Relaxed structures: CdSe/Cd0.625Mg0.375Se0.875Te0.125 on Zn0.125Cd0.875Se(001)

Each layer is strained to the substrate's lattice, and an alloy is one quasirandom cell.

Bulk Cd0.625Mg0.375Se0.875Te0.125, strained in its (001) plane (10 Cd, 6 Mg, 14 Se and 2 Te atoms), relaxed in r2SCAN+rVV10:
32
Lattice="8.5659 0 0 0 8.5659 0 0 0 12.3228" pbc="T T T"
Cd 0.02 4.291 0.826
Cd 4.262 4.291 0.811
Cd 4.271 8.544 0.837
Cd 0.009 8.546 0.856
Se 2.149 4.288 2.427
Se 6.416 4.345 2.365
Se 6.414 8.521 2.364
Se 2.149 8.559 2.406
Mg 2.167 2.118 3.824
Cd 6.41 2.143 3.85
Mg 2.167 6.45 3.85
Mg 6.398 6.451 3.854
Se 0.001 6.473 5.236
Se 0.063 2.082 5.292
Se 4.282 6.486 5.332
Se 4.225 2.09 5.373
Cd 0.029 4.293 6.733
Mg 4.257 4.296 6.67
Cd 0.017 8.54 6.922
Mg 4.281 8.563 6.905
Te 6.38 4.265 8.403
Se 2.199 8.515 8.447
Se 6.383 8.554 8.408
Te 2.193 4.348 8.469
Cd 2.145 2.061 10.048
Cd 6.431 2.043 10.079
Cd 6.409 6.491 10.074
Mg 2.12 6.562 10.099
Se 0.012 2.114 11.626
Se 4.282 2.115 11.625
Se 0.03 6.443 11.578
Se 4.22 6.439 11.574

A superlattice of the two layers (39 Cd, 9 Mg, 46 Se and 2 Te atoms), relaxed in r2SCAN:
96
Lattice="8.5659 0 0 0 8.5659 0 0 0 37.0656" pbc="T T T"
Cd 0.006 4.296 0.718
Cd 4.277 4.294 0.715
Cd 0.005 8.555 0.703
Cd 4.278 8.554 0.699
Se 2.142 4.291 2.28
Se 6.424 4.285 2.263
Se 2.142 8.559 2.268
Se 6.424 8.564 2.254
Cd 2.141 2.139 3.822
Cd 6.425 2.139 3.817
Cd 2.142 6.428 3.838
Cd 6.425 6.427 3.823
Se 4.285 2.141 5.379
Se 8.564 2.141 5.38
Se 4.288 6.425 5.386
Se 8.562 6.425 5.387
Cd 4.285 0.002 6.94
Cd 8.565 0.002 6.942
Cd 0 4.281 6.943
Cd 4.285 4.281 6.941
Se 2.143 0 8.498
Se 6.424 0 8.5
Se 2.143 4.283 8.499
Se 6.424 4.282 8.501
Cd 2.143 2.14 10.057
Cd 6.424 2.14 10.058
Cd 2.143 6.425 10.058
Cd 6.424 6.425 10.059
Se 0 2.138 11.612
Se 4.284 2.139 11.617
Se 0 6.426 11.615
Se 4.283 6.426 11.619
Cd 4.285 0 13.18
Cd 8.564 0 13.176
Cd 4.285 4.281 13.173
Cd 8.565 4.28 13.166
Se 2.139 0.005 14.734
Se 6.427 0.002 14.741
Se 2.139 4.276 14.723
Se 6.428 4.279 14.729
Cd 2.135 2.146 16.295
Cd 6.431 2.147 16.299
Cd 2.134 6.418 16.275
Cd 6.431 6.418 16.288
Se 4.281 2.15 17.845
Se 0.006 6.411 17.848
Se 4.276 6.409 17.826
Se 0.002 2.151 17.866
Cd 0.013 4.287 19.435
Cd 4.27 4.285 19.409
Cd 0.009 8.557 19.397
Cd 4.272 8.555 19.369
Se 6.412 8.514 20.919
Se 2.154 4.284 21.016
Se 6.413 4.335 20.974
Se 2.153 8.563 20.953
Mg 2.163 2.113 22.399
Cd 6.402 2.121 22.436
Mg 2.164 6.451 22.41
Mg 6.403 6.45 22.431
Se 0.007 6.478 23.802
Se 0.065 2.082 23.866
Se 4.278 6.483 23.895
Se 4.213 2.079 23.953
Mg 4.259 4.294 25.235
Cd 0.034 4.299 25.307
Cd 0.017 8.541 25.496
Mg 4.27 8.548 25.477
Te 6.377 4.271 26.972
Te 2.203 4.356 27.041
Se 2.199 8.513 27.022
Se 6.373 8.559 26.97
Cd 6.422 2.045 28.65
Cd 2.151 2.066 28.622
Cd 6.408 6.501 28.645
Mg 2.138 6.567 28.678
Se 0.04 6.464 30.14
Se 0.009 2.106 30.193
Se 4.28 2.106 30.214
Se 4.225 6.461 30.162
Cd 0.02 4.299 31.693
Cd 4.261 4.298 31.705
Cd 0.013 8.55 31.774
Cd 4.267 8.548 31.784
Se 6.428 4.352 33.238
Se 2.136 4.29 33.303
Se 6.426 8.508 33.305
Se 2.136 8.56 33.36
Mg 2.138 2.156 34.741
Cd 6.427 2.168 34.747
Mg 2.138 6.412 34.767
Mg 6.427 6.412 34.775
Se 0.054 2.151 36.235
Se 4.229 2.151 36.23
Se 0 6.416 36.195
Se 4.282 6.415 36.19
